Relaxed structures: Nb3AlN2

Biaxial strain was applied to Nb3AlN2 in the (0001) plane. Positive strain is tensile. Indices refer to the conventional cell of the ordered crystal (P63/mmc). The atoms and the rest of the lattice relaxed, so that the only stress is the imposed one.

Nb3AlN2 (P63/mmc), relaxed in r2SCAN+SOC:
{"group": "P6_3/mmc", "cell": {"a": 3.086, "c": 19.093}, "sites": [["Al", "2b", 0, 0, 0.25], ["N", "4f", "1/3", "2/3", 0.5667], ["Nb", "2a", 0, 0, 0], ["Nb", "4f", "1/3", "2/3", 0.1319]]}

Nb3AlN2 (P63/mmc), relaxed in HISS:
{"group": "P6_3/mmc", "cell": {"a": 3.061, "c": 18.955}, "sites": [["Al", "2b", 0, 0, 0.25], ["N", "4f", "1/3", "2/3", 0.5659], ["Nb", "2a", 0, 0, 0], ["Nb", "4f", "1/3", "2/3", 0.1312]]}

Nb3AlN2 (P63/mmc), -1% biaxial strain in the (0001) plane, relaxed in r2SCAN:
{"group": "P6_3/mmc", "cell": {"a": 3.056, "c": 19.269}, "sites": [["Al", "2b", 0, 0, 0.25], ["N", "4f", "1/3", "2/3", 0.5671], ["Nb", "2a", 0, 0, 0], ["Nb", "4f", "1/3", "2/3", 0.1325]]}

Nb3AlN2 (P63/mmc), -1% biaxial strain in the (0001) plane, relaxed in PBEsol:
{"group": "P6_3/mmc", "cell": {"a": 3.045, "c": 19.065}, "sites": [["Al", "2b", 0, 0, 0.25], ["N", "4f", "1/3", "2/3", 0.5672], ["Nb", "2a", 0, 0, 0], ["Nb", "4f", "1/3", "2/3", 0.1315]]}

Nb3AlN2 (P63/mmc), -1% biaxial strain in the (0001) plane, relaxed in r2SCAN+SOC:
{"group": "P6_3/mmc", "cell": {"a": 3.056, "c": 19.28}, "sites": [["Al", "2b", 0, 0, 0.25], ["N", "4f", "1/3", "2/3", 0.5671], ["Nb", "2a", 0, 0, 0], ["Nb", "4f", "1/3", "2/3", 0.1326]]}

Nb3AlN2 (P63/mmc), -1% biaxial strain in the (0001) plane, relaxed in HSE06:
{"group": "P6_3/mmc", "cell": {"a": 3.044, "c": 19.123}, "sites": [["Al", "2b", 0, 0, 0.25], ["N", "4f", "1/3", "2/3", 0.5666], ["Nb", "2a", 0, 0, 0], ["Nb", "4f", "1/3", "2/3", 0.1316]]}

Nb3AlN2 (P63/mmc), -1% biaxial strain in the (0001) plane, relaxed in HISS:
{"group": "P6_3/mmc", "cell": {"a": 3.031, "c": 19.153}, "sites": [["Al", "2b", 0, 0, 0.25], ["N", "4f", "1/3", "2/3", 0.5664], ["Nb", "2a", 0, 0, 0], ["Nb", "4f", "1/3", "2/3", 0.132]]}

Nb3AlN2 (P63/mmc), -2% biaxial strain in the (0001) plane, relaxed in r2SCAN:
{"group": "P6_3/mmc", "cell": {"a": 3.025, "c": 19.769}, "sites": [["Al", "2b", 0, 0, 0.25], ["N", "4f", "1/3", "2/3", 0.5693], ["Nb", "2a", 0, 0, 0], ["Nb", "4f", "1/3", "2/3", 0.136]]}

Nb3AlN2 (P63/mmc), -2% biaxial strain in the (0001) plane, relaxed in PBEsol:
{"group": "P6_3/mmc", "cell": {"a": 3.015, "c": 19.248}, "sites": [["Al", "2b", 0, 0, 0.25], ["N", "4f", "1/3", "2/3", 0.5676], ["Nb", "2a", 0, 0, 0], ["Nb", "4f", "1/3", "2/3", 0.1321]]}

Nb3AlN2 (P63/mmc), -2% biaxial strain in the (0001) plane, relaxed in r2SCAN+SOC:
{"group": "P6_3/mmc", "cell": {"a": 3.025, "c": 19.763}, "sites": [["Al", "2b", 0, 0, 0.25], ["N", "4f", "1/3", "2/3", 0.5692], ["Nb", "2a", 0, 0, 0], ["Nb", "4f", "1/3", "2/3", 0.1359]]}

Nb3AlN2 (P63/mmc), -2% biaxial strain in the (0001) plane, relaxed in HSE06:
{"group": "P6_3/mmc", "cell": {"a": 3.013, "c": 19.508}, "sites": [["Al", "2b", 0, 0, 0.25], ["N", "4f", "1/3", "2/3", 0.5685], ["Nb", "2a", 0, 0, 0], ["Nb", "4f", "1/3", "2/3", 0.1343]]}

Nb3AlN2 (P63/mmc), -2% biaxial strain in the (0001) plane, relaxed in HISS:
{"group": "P6_3/mmc", "cell": {"a": 3.0, "c": 19.553}, "sites": [["Al", "2b", 0, 0, 0.25], ["N", "4f", "1/3", "2/3", 0.5688], ["Nb", "2a", 0, 0, 0], ["Nb", "4f", "1/3", "2/3", 0.135]]}

Nb3AlN2 (P63/mmc), -3% biaxial strain in the (0001) plane, relaxed in r2SCAN:
{"group": "P6_3/mmc", "cell": {"a": 2.994, "c": 19.996}, "sites": [["Al", "2b", 0, 0, 0.25], ["N", "4f", "1/3", "2/3", 0.5698], ["Nb", "2a", 0, 0, 0], ["Nb", "4f", "1/3", "2/3", 0.1369]]}

Nb3AlN2 (P63/mmc), -3% biaxial strain in the (0001) plane, relaxed in PBEsol:
{"group": "P6_3/mmc", "cell": {"a": 2.984, "c": 19.746}, "sites": [["Al", "2b", 0, 0, 0.25], ["N", "4f", "1/3", "2/3", 0.5696], ["Nb", "2a", 0, 0, 0], ["Nb", "4f", "1/3", "2/3", 0.1357]]}

Nb3AlN2 (P63/mmc), -3% biaxial strain in the (0001) plane, relaxed in r2SCAN+SOC:
{"group": "P6_3/mmc", "cell": {"a": 2.994, "c": 19.994}, "sites": [["Al", "2b", 0, 0, 0.25], ["N", "4f", "1/3", "2/3", 0.5698], ["Nb", "2a", 0, 0, 0], ["Nb", "4f", "1/3", "2/3", 0.1369]]}

Nb3AlN2 (P63/mmc), -3% biaxial strain in the (0001) plane, relaxed in HSE06:
{"group": "P6_3/mmc", "cell": {"a": 2.982, "c": 19.815}, "sites": [["Al", "2b", 0, 0, 0.25], ["N", "4f", "1/3", "2/3", 0.5696], ["Nb", "2a", 0, 0, 0], ["Nb", "4f", "1/3", "2/3", 0.136]]}

Nb3AlN2 (P63/mmc), -3% biaxial strain in the (0001) plane, relaxed in HISS:
{"group": "P6_3/mmc", "cell": {"a": 2.97, "c": 19.806}, "sites": [["Al", "2b", 0, 0, 0.25], ["N", "4f", "1/3", "2/3", 0.5695], ["Nb", "2a", 0, 0, 0], ["Nb", "4f", "1/3", "2/3", 0.1362]]}

Nb3AlN2 (P63/mmc), -3% biaxial strain in the (0001) plane, other dimensions held, relaxed in r2SCAN:
{"group": "P6_3/mmc", "cell": {"a": 2.994, "c": 19.088}, "sites": [["Al", "2b", 0, 0, 0.25], ["N", "4f", "1/3", "2/3", 0.5696], ["Nb", "2a", 0, 0, 0], ["Nb", "4f", "1/3", "2/3", 0.1368]]}

Nb3AlN2 (P63/mmc), -3% biaxial strain in the (0001) plane, other dimensions held, relaxed in PBEsol:
{"group": "P6_3/mmc", "cell": {"a": 2.984, "c": 18.899}, "sites": [["Al", "2b", 0, 0, 0.25], ["N", "4f", "1/3", "2/3", 0.5683], ["Nb", "2a", 0, 0, 0], ["Nb", "4f", "1/3", "2/3", 0.1336]]}

Nb3AlN2 (P63/mmc), -3% biaxial strain in the (0001) plane, other dimensions held, relaxed in r2SCAN+SOC:
{"group": "P6_3/mmc", "cell": {"a": 2.994, "c": 19.091}, "sites": [["Al", "2b", 0, 0, 0.25], ["N", "4f", "1/3", "2/3", 0.5696], ["Nb", "2a", 0, 0, 0], ["Nb", "4f", "1/3", "2/3", 0.1368]]}

Nb3AlN2 (P63/mmc), -3% biaxial strain in the (0001) plane, other dimensions held, relaxed in HSE06:
{"group": "P6_3/mmc", "cell": {"a": 2.982, "c": 18.949}, "sites": [["Al", "2b", 0, 0, 0.25], ["N", "4f", "1/3", "2/3", 0.5684], ["Nb", "2a", 0, 0, 0], ["Nb", "4f", "1/3", "2/3", 0.1347]]}

Nb3AlN2 (P63/mmc), -3% biaxial strain in the (0001) plane, other dimensions held, relaxed in HISS:
{"group": "P6_3/mmc", "cell": {"a": 2.97, "c": 18.955}, "sites": [["Al", "2b", 0, 0, 0.25], ["N", "4f", "1/3", "2/3", 0.5692], ["Nb", "2a", 0, 0, 0], ["Nb", "4f", "1/3", "2/3", 0.136]]}
